Relaxed structures: Fm-3m RbBr(110) on Pnma Sb2Se3(100)

4 cells of RbBr(110) on 3 of Sb2Se3(100), with [1-11] along [010]; the film is strained by +3.9% and +0.8% in the plane and −1.5% along its normal. The learned potential PET-MAD placed the film on the substrate, for up to three pairs of terminations. DFT then relaxed up to 6 Å on each side of the interface, with the rest of the substrate held and the rest of the film rigid, and the same atoms of each slab alone.

The interface (32 Br, 32 Rb, 48 Sb and 72 Se atoms), relaxed in r2SCAN+rVV10:
184
Lattice="-11.9745 0 0 -3.9915 -11.6356 0 0 0 56" pbc="T T F"
Se -14.972 -9.415 6.891
Se -10.981 -9.415 6.891
Se -6.989 -9.415 6.891
Se -12.978 -6.355 7.708
Se -8.986 -6.355 7.708
Se -4.995 -6.355 7.708
Sb -12.98 -11.11 7.763
Sb -8.989 -11.11 7.763
Sb -4.997 -11.11 7.763
Se -10.977 -1.552 8.887
Se -6.986 -1.552 8.887
Se -2.994 -1.552 8.887
Sb -10.982 -7.593 8.953
Sb -6.991 -7.593 8.953
Sb -2.999 -7.593 8.953
Sb -12.978 -3.757 9.87
Sb -8.986 -3.757 9.87
Sb -4.995 -3.757 9.87
Se -12.974 -10.143 10.141
Se -8.983 -10.143 10.141
Se -4.991 -10.143 10.141
Se -10.981 -5.22 10.973
Se -6.989 -5.22 10.973
Se -2.998 -5.22 10.973
Sb -10.982 -0.424 11.216
Sb -6.99 -0.424 11.216
Sb -2.999 -0.424 11.216
Se -8.981 -2.251 12.041
Se -4.989 -2.251 12.041
Se -0.998 -2.251 12.041
Se -10.977 -8.068 12.995
Se -6.985 -8.068 12.995
Se -2.994 -8.068 12.995
Sb -12.972 -6.258 13.774
Sb -8.981 -6.258 13.774
Sb -4.989 -6.258 13.774
Se -12.972 -11.002 13.987
Se -8.981 -11.002 13.987
Se -4.989 -11.002 13.987
Se -10.977 -4.331 14.876
Se -6.985 -4.331 14.876
Se -2.994 -4.331 14.876
Sb -14.968 -9.64 15.157
Sb -10.977 -9.64 15.157
Sb -6.985 -9.64 15.157
Sb -8.981 -1.996 15.876
Sb -4.989 -1.996 15.876
Sb -0.998 -1.996 15.876
Se -12.972 -7.304 16.156
Se -8.981 -7.304 16.156
Se -4.989 -7.304 16.156
Se -10.977 -0.633 17.046
Se -6.985 -0.633 17.046
Se -2.994 -0.633 17.046
Sb -10.977 -5.378 17.258
Sb -6.985 -5.378 17.258
Sb -2.994 -5.378 17.258
Se -12.972 -3.567 18.037
Se -8.981 -3.567 18.037
Se -4.989 -3.567 18.037
Se -14.968 -9.385 18.992
Se -10.977 -9.385 18.992
Se -6.985 -9.385 18.992
Sb -12.972 -11.196 19.771
Sb -8.981 -11.196 19.771
Sb -4.989 -11.196 19.771
Se -12.972 -6.451 19.983
Se -8.981 -6.451 19.983
Se -4.989 -6.451 19.983
Se -10.977 -1.487 20.873
Se -6.985 -1.487 20.873
Se -2.994 -1.487 20.873
Sb -10.977 -7.814 21.153
Sb -6.985 -7.814 21.153
Sb -2.994 -7.814 21.153
Sb -12.972 -3.822 21.872
Sb -8.981 -3.822 21.872
Sb -4.989 -3.822 21.872
Se -12.972 -10.149 22.153
Se -8.981 -10.149 22.153
Se -4.989 -10.149 22.153
Se -10.977 -5.184 23.042
Se -6.985 -5.184 23.042
Se -2.994 -5.184 23.042
Sb -10.977 -0.44 23.255
Sb -6.985 -0.44 23.255
Sb -2.994 -0.44 23.255
Se -8.981 -2.251 24.034
Se -4.989 -2.251 24.034
Se -0.998 -2.251 24.034
Se -10.958 -8.062 24.99
Se -6.997 -8.033 24.972
Se -2.977 -8.043 24.955
Sb -12.972 -6.201 25.828
Sb -8.983 -6.226 25.772
Sb -4.967 -6.206 25.783
Se -4.995 -10.95 25.939
Se -12.953 -11.023 26.034
Se -8.971 -11.027 26.036
Se -2.989 -4.353 26.918
Se -10.984 -4.316 26.884
Se -6.968 -4.332 26.862
Sb -14.959 -9.576 27.099
Sb -10.983 -9.585 27.134
Sb -6.976 -9.591 27.115
Sb -1.001 -1.828 27.859
Sb -5.004 -1.782 28.043
Se -12.977 -7.375 28.137
Se -8.97 -7.307 28.147
Sb -8.945 -1.796 28.063
Se -4.966 -7.289 28.154
Sb -7.002 -5.458 29.166
Se -11.006 -0.542 29.171
Se -2.947 -0.521 29.165
Sb -3.006 -5.33 29.333
Sb -11.032 -5.225 29.304
Se -6.975 -0.577 29.352
Se -12.98 -3.456 29.966
Se -9.005 -3.64 30.07
Se -4.96 -3.602 30.082
Br -4.955 -7.205 32.173
Br -8.686 -10.661 32.431
Rb -14.955 -10.334 32.423
Rb -10.599 -7.974 32.494
Rb -2.86 -1.824 32.507
Br -12.543 -5.334 32.594
Rb -7.007 -4.295 32.821
Br -8.983 -1.382 32.774
Rb -6.768 -9.008 34.693
Br -12.841 -9.056 34.784
Br -8.826 -6.202 34.812
Rb -2.88 -6.195 34.793
Rb -10.871 -3.248 34.783
Br -0.865 -0.287 34.76
Br -4.749 -3.217 34.907
Rb -6.764 -0.251 34.868
Rb -14.792 -10.51 37.211
Br -8.805 -10.51 37.211
Rb -10.8 -7.601 37.211
Br -4.813 -7.601 37.211
Br -12.796 -4.692 37.211
Rb -6.809 -4.692 37.211
Br -8.805 -1.783 37.211
Rb -2.817 -1.783 37.211
Br -12.796 -9.056 39.598
Rb -6.809 -9.056 39.598
Br -8.805 -6.147 39.598
Rb -2.818 -6.147 39.598
Rb -10.8 -3.238 39.598
Br -4.813 -3.238 39.598
Rb -6.809 -0.329 39.598
Br -0.822 -0.329 39.598
Rb -14.792 -10.51 41.984
Br -8.805 -10.51 41.984
Rb -10.8 -7.601 41.984
Br -4.813 -7.601 41.984
Br -12.796 -4.692 41.984
Rb -6.809 -4.692 41.984
Br -8.805 -1.783 41.984
Rb -2.817 -1.783 41.984
Br -12.796 -9.056 44.371
Rb -6.809 -9.056 44.371
Br -8.805 -6.147 44.371
Rb -2.818 -6.147 44.371
Rb -10.8 -3.238 44.371
Br -4.813 -3.238 44.371
Rb -6.809 -0.329 44.371
Br -0.822 -0.329 44.371
Rb -14.785 -10.508 46.802
Br -8.806 -10.509 46.814
Rb -10.794 -7.599 46.802
Br -4.814 -7.6 46.814
Br -12.797 -4.691 46.814
Rb -6.802 -4.69 46.802
Br -8.806 -1.782 46.814
Rb -2.811 -1.781 46.802
Br -12.786 -9.051 49.079
Rb -6.809 -9.059 49.061
Br -8.795 -6.142 49.079
Rb -2.818 -6.15 49.061
Rb -10.801 -3.241 49.061
Br -4.803 -3.233 49.079
Rb -6.809 -0.332 49.061
Br -0.812 -0.324 49.079

The strained slab of Fm-3m RbBr(110) alone (32 Br and 32 Rb atoms), relaxed in r2SCAN+rVV10:
64
Lattice="-11.9745 0 0 -3.9915 -11.6356 0 0 0 30.24" pbc="T T F"
Br -8.786 -10.524 6.82
Br -4.817 -7.602 6.825
Br -12.783 -4.698 6.829
Br -8.816 -1.781 6.826
Rb -14.79 -10.516 6.868
Rb -10.787 -7.626 6.866
Rb -6.822 -4.686 6.867
Rb -2.797 -1.805 6.866
Br -12.802 -9.062 9.123
Rb -6.805 -9.069 9.108
Br -8.805 -6.16 9.121
Rb -2.823 -6.15 9.102
Rb -10.796 -3.252 9.108
Br -4.823 -3.232 9.121
Rb -6.806 -0.333 9.102
Br -0.817 -0.336 9.123
Rb -14.797 -10.516 11.552
Br -8.81 -10.516 11.552
Rb -10.806 -7.607 11.552
Br -4.818 -7.607 11.552
Br -12.801 -4.698 11.552
Rb -6.814 -4.698 11.552
Br -8.81 -1.79 11.552
Rb -2.823 -1.79 11.552
Br -12.801 -9.062 13.939
Rb -6.814 -9.062 13.939
Br -8.81 -6.153 13.939
Rb -2.823 -6.153 13.939
Rb -10.806 -3.244 13.939
Br -4.818 -3.244 13.939
Rb -6.814 -0.335 13.939
Br -0.827 -0.335 13.939
Rb -14.797 -10.516 16.326
Br -8.81 -10.516 16.326
Rb -10.806 -7.607 16.326
Br -4.818 -7.607 16.326
Br -12.801 -4.698 16.326
Rb -6.814 -4.698 16.326
Br -8.81 -1.79 16.326
Rb -2.823 -1.79 16.326
Br -12.801 -9.062 18.712
Rb -6.814 -9.062 18.712
Br -8.81 -6.153 18.712
Rb -2.823 -6.153 18.712
Rb -10.806 -3.244 18.712
Br -4.818 -3.244 18.712
Rb -6.814 -0.335 18.712
Br -0.827 -0.335 18.712
Rb -14.79 -10.514 21.143
Rb -10.799 -7.605 21.143
Rb -6.807 -4.697 21.143
Rb -2.816 -1.788 21.143
Br -8.811 -10.515 21.155
Br -4.82 -7.606 21.155
Br -12.803 -4.697 21.155
Br -8.811 -1.788 21.155
Br -12.791 -9.057 23.42
Rb -6.814 -9.065 23.402
Rb -2.823 -6.156 23.402
Br -8.8 -6.148 23.42
Rb -10.806 -3.247 23.402
Br -4.808 -3.239 23.42
Rb -6.814 -0.338 23.402
Br -0.817 -0.33 23.42
